Relaxed surfaces of Na3ScF6 (Ia-3)

Miller indices refer to the conventional cell with roughly a = 10.2 Å. A slab's termination, or an adsorbate's site, needn't be the most stable one. Unless it was free, the lattice is the bulk crystal's, which may come from another functional.

A (111) slab with F2 beyond the crystal's formula (98 F, 48 Na and 16 Sc atoms), relaxed in r2SCAN+rVV10:
162
Lattice="14.5284 0 0 7.2642 12.582 0 0 0 27.7611" pbc="T T F"
F 4.852 1.006 8.017
F 11.213 3.634 7.967
F 5.742 7.921 7.995
F 16.064 7.579 8.327
F 14.581 10.273 8.332
F 13.033 7.533 8.407
F 1.9 1.363 8.84
F 14.677 4.355 8.783
Na 12.709 5.284 8.837
F 7.517 10.294 8.824
F 12.433 0.995 8.861
F 9.576 0.901 8.986
F 3.317 3.827 8.988
F 8.972 7.888 9.009
Na 18.091 8.301 8.991
Na 12.837 11.537 8.992
Na 14.381 2.262 9.209
Sc 14.566 8.495 9.293
Na 20.184 11.464 9.256
Na 9.092 11.777 9.254
Sc 3.759 1.919 9.392
Sc 10.977 2.301 9.388
Sc 7.05 8.396 9.391
Na 16.324 5.536 9.572
Na 11.179 8.139 9.64
Na 16.024 11.514 9.642
Na 7.613 1.937 9.67
Na 5.11 5.036 9.674
Na 9.076 5.659 9.656
F 5.584 2.792 9.912
F 9.304 3.442 9.884
F 6.903 6.38 9.88
F 19.79 9.371 10.006
F 11.079 12.451 10.021
F 12.556 3.392 10.149
F 12.964 9.403 10.298
F 16.149 9.396 10.314
F 11.234 6.041 10.383
F 18.189 6.661 10.404
F 14.168 12.478 10.419
F 14.674 6.939 10.558
F 14.596 1.661 11.349
F 10.911 1.789 11.377
F 3.359 2.173 11.366
F 7.468 8.596 11.365
F 8.666 11.637 11.376
F 20.266 11.815 11.392
F 16.693 5.014 11.945
F 9.055 5.652 11.94
F 10.54 8.192 11.888
F 16.365 11.975 11.926
F 7.617 1.95 11.977
F 5.129 5.022 11.966
Na 9.349 3.33 12.141
Na 6.982 6.451 12.147
Na 3.334 0.081 12.21
Na 5.441 2.828 12.167
Na 5.662 9.655 12.214
Na 12.767 2.809 12.252
Sc 7.232 0.015 12.425
Sc 10.937 6.258 12.39
Sc 18.159 6.319 12.411
Na 12.454 9.281 12.532
Na 16.35 9.752 12.547
Sc 7.261 12.578 12.482
Na 16.14 2.969 12.555
Na 14.819 6.149 12.604
Na 9.028 9.667 12.609
Na 18.4 12.499 12.618
F 14.177 10.641 12.832
F 5.377 0.652 12.886
F 11.269 4.328 12.875
F 12.768 6.953 12.859
F 5.133 7.602 12.859
F 16.668 7.591 12.887
F 14.227 3.994 13.363
F 18.477 10.324 13.392
F 10.869 10.832 13.364
F 1.53 0.857 13.465
F 13.025 0.891 13.493
F 7.232 10.825 13.487
F 5.734 3.337 14.296
F 8.768 3.303 14.268
F 7.296 5.951 14.274
F 7.566 0.2 14.398
F 3.66 5.944 14.397
F 10.58 6.452 14.369
F 16.416 3.542 14.875
F 14.88 6.135 14.929
F 9.395 9.174 14.903
F 12.389 9.185 14.874
F 16.289 9.823 14.902
F 17.788 12.448 14.887
Na 10.657 4.277 15.143
Na 5.652 1.225 15.206
Na 12.707 7.024 15.214
Na 5.501 7.109 15.152
Na 16.603 7.495 15.229
Na 14.238 10.627 15.157
Sc 7.268 4.198 15.279
Sc 14.561 4.179 15.336
Sc 10.897 10.457 15.35
Sc 18.12 10.518 15.371
Na 9.025 1.385 15.509
Na 8.866 7.121 15.547
Na 12.444 0.864 15.62
Na 1.823 1.366 15.594
Na 3.93 4.113 15.551
Na 7.547 10.325 15.614
F 14.175 2.244 15.784
F 12.692 4.801 15.836
F 20.002 11.124 15.821
F 9.4 11.754 15.795
F 12.364 11.762 15.816
F 18.517 8.584 15.873
F 3.905 2.021 16.396
F 10.881 2.405 16.384
F 7.197 2.533 16.412
F 8.791 4.961 16.369
F 5.862 5.139 16.385
F 7.061 8.18 16.396
F 14.383 9.837 17.203
F 14.889 4.298 17.342
F 12.908 7.38 17.447
F 10.868 10.115 17.357
F 17.822 10.735 17.378
F 16.093 7.372 17.463
F 9.236 0.802 17.612
F 3.449 4.325 17.74
F 1.68 1.402 17.849
F 9.267 7.405 17.755
F 12.489 0.752 17.877
F 7.625 10.396 17.881
Na 14.179 2.257 18.091
Na 13.033 5.262 18.119
Na 17.878 8.637 18.121
Na 19.981 11.117 18.105
Na 9.419 11.74 18.088
Na 12.733 11.24 18.189
Sc 10.815 1.893 18.373
Sc 3.506 2.275 18.369
Sc 7.478 8.38 18.37
Na 5.437 4.999 18.508
Na 8.873 5.312 18.505
Sc 14.491 8.281 18.469
Na 7.412 1.932 18.552
F 3.947 0.367 18.773
F 12.217 3.293 18.775
Na 16.219 5.239 18.769
Na 10.966 8.475 18.77
F 5.556 8.887 18.752
F 5.364 2.831 18.921
F 9.36 3.199 18.9
F 7.012 6.482 18.937
Na 16.348 11.492 18.924
F 14.38 12.421 18.978
F 14.476 6.503 19.429
F 12.993 9.197 19.434
F 16.024 9.243 19.354
F 2.412 3.188 19.744
F 10.579 0.56 19.794
F 8.787 8.855 19.766

A (111) slab with F2 beyond the crystal's formula (98 F, 48 Na and 16 Sc atoms, net moment 2 μB), relaxed in r2SCAN+rVV10:
162
Lattice="14.5284 0 0 7.2642 12.582 0 0 0 27.7611" pbc="T T F"
F 4.906 1.039 8.027
F 11.267 3.622 7.97
F 5.722 7.884 7.98
F 16.018 7.494 8.346
F 14.561 10.24 8.321
F 12.995 7.533 8.38
Na 12.546 5.38 8.732
F 1.918 1.257 8.785
F 7.482 10.277 8.826
F 9.566 0.896 8.922
F 12.427 0.981 8.859
F 3.201 3.776 9.024
F 8.931 7.864 9.008
Na 18.066 8.263 8.976
Na 12.826 11.538 8.958
F 14.355 4.171 9.131
Na 14.431 1.993 9.212
Sc 10.94 2.272 9.313
Sc 14.544 8.465 9.297
Na 20.146 11.411 9.271
Na 9.134 11.675 9.268
Sc 3.766 1.869 9.383
Sc 6.99 8.37 9.375
Na 7.548 1.936 9.623
Na 11.151 8.137 9.65
Na 15.995 11.479 9.606
Na 5.036 5.021 9.68
Na 16.261 5.527 9.679
Na 9.004 5.661 9.682
F 9.301 3.419 9.844
F 5.551 2.82 9.922
F 6.851 6.355 9.899
F 19.75 9.35 10.023
F 11.085 12.42 10.035
F 12.772 3.473 10.121
F 12.942 9.381 10.298
F 16.137 9.377 10.3
F 11.186 6.009 10.38
F 18.146 6.648 10.425
F 14.168 12.475 10.387
F 14.618 6.911 10.568
F 11.028 1.877 11.292
F 14.602 1.657 11.373
F 3.342 2.148 11.363
F 7.451 8.581 11.357
F 8.647 11.633 11.382
F 20.262 11.84 11.391
F 7.621 1.946 11.943
F 10.526 8.17 11.892
F 16.377 12.008 11.89
F 5.1 5.026 11.988
F 16.67 5.019 11.98
F 9.034 5.623 11.955
Na 9.347 3.322 12.116
Na 6.959 6.456 12.148
Na 3.33 0.067 12.199
Na 5.419 2.829 12.157
Na 5.658 9.653 12.198
Na 12.819 2.824 12.278
Sc 7.225 0.01 12.391
Sc 10.916 6.244 12.402
Sc 18.144 6.329 12.435
Na 12.462 9.266 12.514
Na 16.368 9.762 12.52
Sc 7.258 12.567 12.505
Na 16.156 2.964 12.58
Na 14.8 6.17 12.629
Na 9.015 9.649 12.598
Na 18.404 12.533 12.602
F 14.195 10.635 12.8
F 5.378 0.653 12.864
F 11.273 4.306 12.859
F 12.74 6.934 12.879
F 5.118 7.611 12.874
F 16.652 7.601 12.906
F 10.876 10.814 13.34
F 14.236 4.002 13.395
F 18.492 10.365 13.381
F 1.525 0.848 13.482
F 13.018 0.901 13.508
F 7.223 10.81 13.489
F 5.739 3.346 14.279
F 8.775 3.293 14.253
F 7.305 5.966 14.272
F 7.557 0.192 14.366
F 3.652 5.962 14.421
F 10.565 6.411 14.38
F 16.415 3.541 14.897
F 9.411 9.165 14.887
F 12.405 9.175 14.855
F 16.317 9.842 14.882
F 17.784 12.47 14.902
F 14.862 6.141 14.961
Na 14.257 10.606 15.132
Na 5.637 1.23 15.182
Na 10.653 4.243 15.159
Na 12.689 7.014 15.241
Na 5.514 7.127 15.163
Na 16.595 7.51 15.247
Sc 7.271 4.209 15.256
Sc 10.912 10.447 15.326
Sc 14.568 4.184 15.37
Sc 18.141 10.532 15.359
Na 8.974 1.37 15.483
Na 12.446 0.872 15.645
Na 1.846 1.365 15.604
Na 3.935 4.127 15.562
Na 8.87 7.123 15.563
Na 7.569 10.32 15.613
F 14.172 2.248 15.818
F 20.023 11.153 15.806
F 9.428 11.75 15.773
F 12.387 11.757 15.781
F 12.68 4.768 15.871
F 18.531 8.606 15.87
F 3.922 2.046 16.398
F 7.191 2.537 16.389
F 8.795 4.936 16.37
F 5.882 5.143 16.379
F 7.077 8.195 16.404
F 10.765 2.317 16.469
F 14.439 9.865 17.193
F 10.91 10.128 17.336
F 14.889 4.301 17.374
F 17.871 10.767 17.381
F 12.92 7.399 17.461
F 16.115 7.395 17.463
F 9.021 0.721 17.64
F 3.444 4.356 17.726
F 9.307 7.426 17.738
F 1.713 1.374 17.839
F 12.492 0.775 17.917
F 7.677 10.421 17.862
Na 14.245 2.258 18.138
Na 17.906 8.639 18.111
Na 20.053 11.115 18.079
Na 12.796 11.249 18.082
Na 9.493 11.755 18.081
Na 13.062 5.297 18.155
Sc 10.853 1.922 18.448
Sc 3.498 2.325 18.379
Sc 7.539 8.406 18.386
Na 7.361 2.201 18.55
Na 5.394 5.101 18.494
Na 8.911 5.365 18.49
Sc 14.513 8.311 18.464
F 7.437 0.023 18.63
F 4.063 0.418 18.737
F 12.227 3.298 18.839
Na 16.23 5.238 18.803
Na 10.991 8.513 18.785
F 5.597 8.912 18.753
F 9.366 3.213 18.903
F 7.046 6.499 18.935
F 5.346 2.937 18.976
Na 16.511 11.396 19.029
F 14.496 6.536 19.44
F 16.062 9.243 19.381
F 13.039 9.282 19.415
F 2.358 3.155 19.734
F 10.526 0.572 19.791
F 8.806 8.892 19.781

A (111) slab (96 F, 48 Na and 16 Sc atoms), relaxed in r2SCAN+rVV10:
160
Lattice="14.5284 0 0 7.2642 12.582 0 0 0 27.7611" pbc="T T F"
F 4.823 1.051 7.966
F 11.206 3.651 7.966
F 5.763 7.879 7.966
F 12.985 7.481 8.35
F 16.085 7.505 8.35
F 14.514 10.178 8.35
F 12.424 0.946 8.82
F 1.871 1.349 8.82
F 7.497 10.287 8.82
Na 12.587 5.315 8.904
Na 18.16 8.243 8.904
Na 12.838 11.606 8.904
F 9.603 0.89 9.01
F 3.234 3.82 9.01
F 8.956 7.871 9.01
Na 14.342 2.015 9.259
Sc 14.528 8.388 9.296
Na 20.141 11.413 9.259
Na 9.103 11.736 9.259
Sc 3.762 1.892 9.372
Sc 11.009 2.312 9.372
Sc 7.022 8.378 9.372
Na 16.447 5.595 9.649
Na 11.15 8.123 9.649
Na 15.988 11.446 9.649
Na 7.634 1.93 9.68
Na 5.119 5.006 9.68
Na 9.04 5.646 9.68
F 5.574 2.784 9.899
F 9.33 3.435 9.899
F 6.889 6.363 9.899
F 12.742 3.37 10.006
F 19.767 9.35 10.006
F 11.076 12.444 10.006
F 11.19 6.028 10.416
F 14.573 6.628 10.374
F 18.241 6.676 10.416
F 12.982 9.23 10.374
F 16.031 9.306 10.374
F 14.154 12.459 10.416
F 14.642 1.675 11.38
F 10.975 1.826 11.355
F 3.358 2.164 11.355
F 7.46 8.591 11.355
F 8.658 11.647 11.38
F 20.286 11.843 11.38
F 16.712 5.018 11.919
F 10.518 8.182 11.919
F 16.355 11.964 11.919
F 7.617 1.936 11.979
F 5.132 5.017 11.979
F 9.043 5.629 11.979
Na 3.331 0.074 12.187
Na 5.437 2.816 12.15
Na 12.799 2.848 12.187
Na 9.371 3.301 12.15
Na 6.985 6.465 12.15
Na 5.662 9.66 12.187
Sc 7.225 0.002 12.427
Sc 3.653 6.324 12.427
Sc 10.915 6.256 12.427
Sc 0 0 12.508
Na 16.182 2.968 12.593
Na 14.805 6.145 12.556
Na 12.448 9.27 12.556
Na 9.008 9.666 12.593
Na 16.333 9.749 12.556
Na 18.395 12.53 12.593
F 5.369 0.645 12.881
F 11.285 4.327 12.881
F 12.761 6.95 12.861
F 5.139 7.61 12.881
F 16.658 7.576 12.861
F 14.167 10.638 12.861
F 14.247 3.997 13.355
F 18.472 10.34 13.355
F 10.867 10.827 13.355
F 1.544 0.847 13.486
F 13.022 0.914 13.486
F 7.226 10.821 13.486
F 5.72 3.347 14.275
F 8.77 3.28 14.275
F 7.303 5.955 14.275
F 7.545 0.197 14.406
F 3.662 5.949 14.406
F 10.585 6.436 14.406
F 16.424 3.549 14.88
F 14.89 6.138 14.901
F 9.39 9.166 14.88
F 12.399 9.2 14.901
F 16.296 9.826 14.901
F 17.771 12.449 14.88
Na 5.61 1.226 15.168
Na 10.661 4.246 15.168
Na 12.724 7.027 15.205
Na 5.521 7.11 15.168
Na 16.609 7.506 15.205
Na 14.252 10.631 15.205
Sc 7.264 4.194 15.253
Sc 14.568 4.192 15.334
Sc 10.875 10.452 15.334
Sc 18.142 10.52 15.334
Na 12.422 0.893 15.611
Na 8.994 1.346 15.574
Na 1.827 1.378 15.611
Na 3.933 4.12 15.574
Na 8.866 7.116 15.574
Na 7.544 10.311 15.611
F 14.175 2.258 15.782
F 12.702 4.812 15.842
F 18.538 8.594 15.842
F 20.014 11.147 15.782
F 9.396 11.759 15.782
F 12.345 11.758 15.842
F 3.906 2.03 16.406
F 10.818 2.368 16.406
F 7.151 2.519 16.381
F 8.771 4.933 16.381
F 5.87 5.129 16.381
F 7.069 8.185 16.406
F 14.903 4.317 17.345
F 10.816 10.1 17.345
F 17.867 10.748 17.345
F 13.026 7.47 17.387
F 16.075 7.546 17.387
F 14.484 10.148 17.387
F 9.05 0.824 17.755
F 3.453 4.332 17.755
F 9.29 7.426 17.755
F 12.463 0.759 17.863
F 1.69 1.41 17.863
F 7.64 10.413 17.863
Na 14.159 2.264 18.081
Na 13.069 5.33 18.112
Na 17.906 8.653 18.112
Na 20.017 11.13 18.081
Na 12.61 11.181 18.112
Na 9.41 11.77 18.081
Sc 10.784 1.882 18.389
Sc 3.502 2.302 18.389
Sc 7.507 8.398 18.389
Na 7.451 2.179 18.502
Na 5.426 5.04 18.502
Na 8.916 5.363 18.502
Sc 14.528 8.388 18.465
F 4.03 0.374 18.751
F 12.189 3.304 18.751
F 5.573 8.905 18.751
F 5.393 2.845 18.941
F 9.368 3.248 18.941
Na 16.219 5.17 18.857
F 7.032 6.489 18.941
Na 10.896 8.533 18.857
Na 16.47 11.461 18.857
F 14.542 6.598 19.411
F 12.972 9.271 19.411
F 16.071 9.295 19.411
F 10.587 0.543 19.795
F 2.441 3.142 19.795
F 8.765 8.897 19.795

A (111) slab with F6NaSc beyond the crystal's formula (96 F, 46 Na and 16 Sc atoms), relaxed in r2SCAN+rVV10:
158
Lattice="14.5284 0 0 7.2642 12.582 0 0 0 27.7611" pbc="T T F"
F 4.96 1.128 8.03
F 11.244 3.626 8
F 5.532 7.355 8.269
F 14.507 10.163 8.343
F 12.963 7.467 8.358
F 16.029 7.475 8.357
F 7.306 9.867 8.401
F 1.95 1.773 8.736
F 12.437 0.882 8.829
Na 12.635 5.311 8.947
Na 12.774 11.533 8.946
F 9.602 0.865 8.991
F 3.335 4.009 9.024
F 8.92 7.709 8.994
Na 18.034 8.288 9.017
Na 14.384 1.92 9.238
Na 20.453 11.376 9.2
Sc 14.493 8.385 9.294
Sc 3.793 2.046 9.388
Sc 11.028 2.232 9.389
Sc 6.977 8.193 9.368
Na 7.609 1.931 9.645
Na 5.131 5.198 9.616
Na 11.071 8.141 9.624
Na 16 11.442 9.626
Na 9.111 5.553 9.71
Na 16.443 5.612 9.719
F 5.614 2.927 9.891
F 9.368 3.373 9.906
F 19.789 9.331 9.945
F 3.921 0.088 10
F 12.764 3.321 9.983
F 7.016 6.208 10.016
F 12.938 9.263 10.333
F 16.04 9.287 10.346
F 11.22 6.022 10.434
F 14.542 6.648 10.409
F 14.16 12.444 10.381
F 18.189 6.753 10.523
F 7.433 8.553 11.305
F 8.647 11.672 11.325
F 20.285 11.831 11.332
F 14.643 1.718 11.383
F 11.001 1.804 11.365
F 3.376 2.277 11.362
F 7.629 1.928 11.948
F 10.512 8.167 11.907
F 16.356 11.956 11.894
F 16.704 5.032 11.979
F 5.131 5.051 11.996
F 9.068 5.601 12.014
Na 3.299 0.104 12.12
Na 12.818 2.849 12.207
Na 5.477 2.866 12.15
Na 9.38 3.282 12.177
Na 7.006 6.439 12.23
Na 5.648 9.645 12.159
Sc 10.928 6.255 12.445
Sc 7.279 12.578 12.443
Sc 14.483 12.58 12.391
Sc 3.659 6.325 12.504
Na 12.438 9.267 12.524
Na 9.009 9.697 12.481
Na 16.328 9.743 12.545
Na 16.179 2.979 12.631
Na 14.814 6.157 12.602
Na 18.411 12.5 12.572
F 5.367 0.659 12.835
F 14.165 10.628 12.815
F 11.303 4.323 12.895
F 12.771 6.957 12.871
F 5.151 7.612 12.949
F 16.654 7.584 12.918
F 18.459 10.331 13.337
F 10.87 10.839 13.282
F 14.248 4.01 13.391
F 7.219 10.808 13.419
F 1.54 0.841 13.469
F 13.032 0.894 13.463
F 8.761 3.3 14.298
F 5.724 3.353 14.292
F 7.31 5.968 14.342
F 7.544 0.184 14.37
F 10.598 6.445 14.424
F 3.658 5.937 14.479
F 9.377 9.164 14.813
F 12.402 9.192 14.843
F 16.426 3.535 14.926
F 14.892 6.148 14.946
F 16.286 9.819 14.89
F 17.754 12.453 14.866
Na 5.613 1.215 15.13
Na 10.646 4.276 15.189
Na 12.729 7.033 15.216
Na 16.619 7.509 15.237
Na 14.243 10.619 15.159
Sc 7.249 4.198 15.318
Na 5.52 7.079 15.28
Sc 10.87 10.451 15.257
Sc 18.129 10.521 15.316
Sc 14.574 4.196 15.37
Na 7.522 10.337 15.531
Na 12.412 0.912 15.585
Na 1.787 1.328 15.611
Na 8.975 1.345 15.554
Na 3.965 4.09 15.641
Na 8.881 7.131 15.602
F 19.989 11.175 15.747
F 14.164 2.266 15.813
F 9.397 11.725 15.765
F 12.353 11.744 15.782
F 12.701 4.82 15.867
F 18.544 8.609 15.854
F 3.889 1.917 16.399
F 10.792 2.39 16.396
F 7.15 2.476 16.378
F 8.772 4.945 16.43
F 5.882 5.104 16.436
F 7.095 8.223 16.456
F 10.868 10.023 17.238
F 17.837 10.754 17.327
F 14.897 4.332 17.38
F 13.017 7.489 17.415
F 16.118 7.513 17.428
F 14.514 10.128 17.352
F 7.512 10.568 17.745
F 9.029 0.873 17.778
F 3.343 4.106 17.761
F 9.268 7.445 17.816
F 12.425 0.821 17.855
F 1.65 1.267 17.87
Na 12.614 11.164 18.042
Na 14.184 2.263 18.116
Na 13.057 5.334 18.135
Na 17.986 8.635 18.137
Na 19.946 11.223 18.051
Na 9.397 11.578 18.146
Sc 10.764 1.962 18.372
Sc 3.471 2.148 18.373
Sc 7.551 8.583 18.393
Na 7.409 2.274 18.523
Sc 14.564 8.391 18.467
Na 8.604 5.4 18.561
F 3.929 0.185 18.738
Na 11.023 8.488 18.744
F 12.191 3.329 18.77
Na 16.282 5.243 18.815
F 5.609 9.067 18.767
Na 16.422 11.465 18.814
F 9.356 3.312 18.932
F 5.314 2.421 19.025
F 14.55 6.613 19.419
F 7.222 6.908 19.36
F 13.027 9.301 19.404
F 16.094 9.309 19.403
F 8.997 9.421 19.492
F 2.305 3.066 19.731
F 10.549 0.568 19.761

A (111) slab with F6NaSc beyond the crystal's formula (96 F, 46 Na and 16 Sc atoms, net moment 2 μB), relaxed in r2SCAN+rVV10:
158
Lattice="14.5284 0 0 7.2642 12.582 0 0 0 27.7611" pbc="T T F"
F 11.148 3.561 7.927
F 4.604 0.833 8.165
F 5.525 7.344 8.277
F 14.516 10.137 8.3
F 12.982 7.387 8.407
F 16.016 7.453 8.366
F 7.302 9.876 8.418
F 12.377 0.848 8.826
F 1.863 1.886 8.758
Na 12.456 5.222 8.811
F 9.543 0.888 8.964
F 8.918 7.683 8.997
Na 18.048 8.295 9.003
F 3.292 4.159 9.06
Na 12.794 11.276 9.091
Na 20.394 11.328 9.18
Na 14.292 1.891 9.263
Sc 14.502 8.377 9.295
Sc 10.996 2.243 9.363
Sc 6.97 8.203 9.361
Sc 3.625 2.26 9.451
Na 5.117 5.349 9.564
Na 11.057 8.073 9.628
Na 16.005 11.454 9.565
Na 7.636 1.961 9.651
F 3.908 0.129 9.841
F 5.544 2.875 9.761
Na 9.071 5.569 9.767
Na 16.373 5.698 9.795
F 9.354 3.395 9.934
F 12.722 3.318 9.96
F 19.77 9.315 9.98
F 7.006 6.22 10.071
F 12.886 9.312 10.275
F 16.045 9.329 10.312
F 14.14 12.454 10.34
F 11.217 5.975 10.46
F 14.592 6.802 10.562
F 18.145 6.799 10.557
F 7.453 8.573 11.307
F 8.746 11.75 11.332
F 20.345 11.854 11.307
F 10.985 1.8 11.355
F 14.684 1.754 11.397
F 3.337 2.283 11.391
F 16.371 11.967 11.842
F 7.627 1.942 11.913
F 10.533 8.146 11.91
F 5.094 5.048 11.969
F 16.697 5.029 12.019
Na 5.531 2.893 12.103
F 9.066 5.593 12.067
Na 3.309 0.133 12.2
Na 12.813 2.86 12.177
Na 9.399 3.273 12.197
Na 5.671 9.647 12.153
Sc 7.252 0 12.35
Na 7.013 6.468 12.251
Sc 0.051 0.012 12.432
Na 9.03 9.702 12.445
Sc 10.93 6.233 12.47
Sc 18.182 6.344 12.52
Na 12.459 9.226 12.504
Na 16.361 9.742 12.498
Na 18.442 12.505 12.539
Na 16.14 3.002 12.7
Na 14.817 6.172 12.679
F 14.166 10.635 12.749
F 5.382 0.671 12.762
F 11.307 4.306 12.938
F 12.767 6.935 12.922
F 5.151 7.61 12.979
F 16.648 7.592 12.951
F 18.473 10.344 13.311
F 10.897 10.837 13.261
F 14.233 4.01 13.436
F 7.265 10.827 13.397
F 1.56 0.866 13.504
F 13.065 0.907 13.451
F 7.56 0.184 14.325
F 5.704 3.328 14.257
F 8.728 3.287 14.31
F 7.264 5.949 14.364
F 10.584 6.432 14.45
F 3.631 5.939 14.5
F 9.378 9.166 14.782
F 12.409 9.184 14.81
F 16.29 9.841 14.839
F 17.75 12.47 14.823
F 16.41 3.523 14.999
F 14.891 6.141 15.012
Na 5.653 1.192 15.062
Na 14.239 10.604 15.082
Na 10.615 4.271 15.222
Sc 10.875 10.432 15.241
Sc 7.213 4.182 15.329
Na 12.696 7.034 15.263
Na 5.498 7.074 15.316
Na 16.598 7.55 15.257
Sc 18.127 10.543 15.291
Sc 14.541 4.194 15.411
Na 7.516 10.308 15.51
Na 12.394 0.921 15.564
Na 8.98 1.334 15.584
Na 3.956 4.061 15.562
Na 8.857 7.129 15.608
Na 1.733 1.301 15.658
F 19.991 11.183 15.694
F 12.36 11.747 15.742
F 14.166 2.252 15.848
F 9.434 11.728 15.792
F 12.686 4.809 15.919
F 18.524 8.63 15.851
F 3.927 1.911 16.37
F 7.109 2.44 16.364
F 10.807 2.394 16.406
F 5.782 5.026 16.43
F 8.712 4.922 16.454
F 7.075 8.203 16.454
F 10.912 9.977 17.204
F 14.465 9.974 17.2
F 17.84 10.801 17.301
F 14.916 4.322 17.421
F 13.012 7.447 17.45
F 16.171 7.464 17.486
F 7.522 10.556 17.69
F 12.439 0.799 17.827
F 9.071 0.876 17.801
F 9.287 7.461 17.781
F 3.356 4.065 17.92
F 1.72 1.319 18
Na 12.684 11.078 17.966
Na 19.986 11.207 17.994
Na 14.156 2.233 18.11
Na 18 8.703 18.134
Na 13.052 5.322 18.196
Na 9.411 11.427 18.197
Sc 3.639 1.934 18.31
Sc 10.797 1.951 18.398
Sc 7.558 8.573 18.4
Na 7.501 2.303 18.498
Sc 14.555 8.399 18.466
Na 8.663 5.448 18.581
F 3.972 0.035 18.701
Na 16.263 5.5 18.67
F 12.249 3.306 18.797
Na 11.009 8.481 18.758
F 5.611 9.093 18.764
F 9.416 3.346 18.935
F 5.401 2.308 19.003
Na 16.601 11.554 18.95
F 7.227 6.9 19.343
F 13.041 9.323 19.395
F 16.074 9.389 19.354
F 14.54 6.639 19.461
F 9.004 9.432 19.484
F 2.66 3.361 19.596
F 10.644 0.633 19.834

A (111) slab with F2Na2 beyond the crystal's formula (98 F, 50 Na and 16 Sc atoms), relaxed in r2SCAN+rVV10:
164
Lattice="14.5284 0 0 7.2642 12.582 0 0 0 29.2838" pbc="T T F"
Na 10.636 0.018 8.091
F 10.805 2.325 8.154
F 5.796 7.95 8.728
F 4.836 1.046 8.768
F 12.928 7.515 9.105
F 16.031 7.563 9.142
F 14.5 10.176 9.105
F 17.921 10.74 9.197
F 12.302 0.719 9.645
F 1.833 1.341 9.571
Na 18.118 8.518 9.612
F 7.421 10.284 9.691
F 3.199 3.819 9.758
F 8.943 7.855 9.76
Na 12.814 11.532 9.777
F 9.438 0.781 9.859
Na 14.235 1.845 9.948
Na 12.887 5.51 9.99
Na 9.043 11.727 10.044
Sc 3.727 1.891 10.137
Sc 10.901 2.174 10.093
Sc 14.47 8.426 10.057
Na 19.866 11.145 10.127
Sc 7.006 8.353 10.191
Na 7.528 1.867 10.421
F 12.568 3.36 10.375
Na 5.066 5.034 10.431
Na 8.999 5.679 10.446
Na 16.474 5.665 10.372
Na 11.08 8.148 10.377
Na 16.116 11.262 10.445
F 9.383 3.461 10.516
F 5.532 2.801 10.669
F 6.872 6.323 10.663
F 11.032 12.451 10.783
F 5.283 9.128 10.988
F 11.158 6.033 11.148
F 14.5 6.565 11.092
F 12.867 9.301 11.074
F 18.219 6.746 11.165
F 14.182 12.389 11.216
F 15.794 9.227 11.332
F 14.546 1.709 12.094
F 10.962 1.804 12.097
F 3.334 2.173 12.12
F 7.551 8.531 12.182
F 8.653 11.689 12.166
F 20.268 11.81 12.183
F 16.693 5.057 12.642
F 7.624 1.933 12.7
F 5.096 5.017 12.724
F 9.024 5.606 12.713
F 10.51 8.2 12.658
F 16.377 11.947 12.753
Na 5.426 2.82 12.919
Na 12.764 2.859 12.91
Na 9.357 3.304 12.875
Na 6.959 6.44 12.909
Na 3.328 0.096 12.977
Na 5.743 9.628 13.058
Sc 10.88 6.281 13.165
Sc 18.173 6.359 13.163
Sc 14.51 12.578 13.205
Sc 14.501 0.032 13.259
Na 16.162 3.007 13.327
Na 14.822 6.182 13.31
Na 12.434 9.308 13.284
Na 9.029 9.713 13.359
Na 16.325 9.755 13.402
Na 18.405 12.511 13.377
F 11.275 4.341 13.576
F 12.747 6.944 13.552
F 5.388 0.65 13.652
F 5.149 7.592 13.688
F 16.658 7.592 13.666
F 14.16 10.644 13.663
F 14.223 3.997 14.086
F 10.881 10.855 14.142
F 1.505 0.906 14.23
F 18.495 10.327 14.153
F 12.997 0.949 14.255
F 7.242 10.879 14.276
F 8.795 3.245 15.029
F 7.286 5.897 15.008
F 5.759 3.288 15.054
F 3.648 5.921 15.141
F 10.562 6.449 15.13
F 7.57 0.197 15.198
F 16.405 3.544 15.632
F 14.897 6.132 15.62
F 9.379 9.184 15.596
F 12.398 9.184 15.617
F 16.31 9.832 15.732
F 17.782 12.435 15.708
Na 10.652 4.265 15.906
Na 12.732 7.021 15.882
Na 5.499 7.063 15.925
Na 5.631 1.187 15.957
Sc 7.292 4.162 16.025
Na 16.623 7.468 16
Na 14.235 10.594 15.974
Sc 14.547 4.198 16.079
Sc 10.884 10.417 16.12
Sc 18.177 10.495 16.119
Na 8.786 7.148 16.226
Na 3.936 4.098 16.307
Na 12.436 0.89 16.409
Na 9.029 1.335 16.374
Na 1.839 1.374 16.364
Na 7.57 10.336 16.375
F 12.679 4.829 16.53
F 14.168 2.261 16.584
F 18.547 8.576 16.626
F 20.033 11.17 16.571
F 12.364 11.719 16.642
F 9.432 11.759 16.559
F 8.788 4.966 17.101
F 5.876 5.087 17.118
F 6.978 8.245 17.101
F 3.93 2.021 17.164
F 10.831 2.39 17.187
F 7.246 2.485 17.19
F 13.263 7.549 17.952
F 14.875 4.387 18.067
F 10.838 10.03 18.119
F 17.899 10.743 18.136
F 16.189 7.475 18.21
F 14.557 10.211 18.191
F 9.245 7.648 18.296
F 3.497 4.325 18.501
F 1.732 1.393 18.614
F 7.656 10.453 18.621
F 12.409 0.733 18.768
Na 12.94 5.514 18.839
Na 20.058 11.097 18.838
F 9.225 0.834 18.909
Na 14.265 2.327 18.863
Na 17.977 8.628 18.907
Na 12.583 11.111 18.912
Na 9.462 11.742 18.853
Sc 3.537 2.303 19.147
Sc 7.522 8.423 19.093
Sc 10.891 2.02 19.191
Na 5.486 5.049 19.24
Na 9.191 5.631 19.157
Sc 14.587 8.35 19.227
Na 7.557 2.349 19.336
Na 16.17 11.266 19.293
F 12.355 3.413 19.425
F 4.065 0.375 19.526
Na 16.243 5.244 19.507
F 5.585 8.921 19.524
F 9.491 3.475 19.639
F 7.107 6.492 19.593
F 5.431 2.853 19.713
Na 10.939 8.258 19.672
F 11.136 6.036 20.086
F 13.025 9.213 20.142
F 14.557 6.6 20.179
F 16.129 9.261 20.179
F 2.429 3.148 20.515
F 8.733 8.826 20.556
F 10.987 1.869 21.13
Na 11.156 4.176 21.193
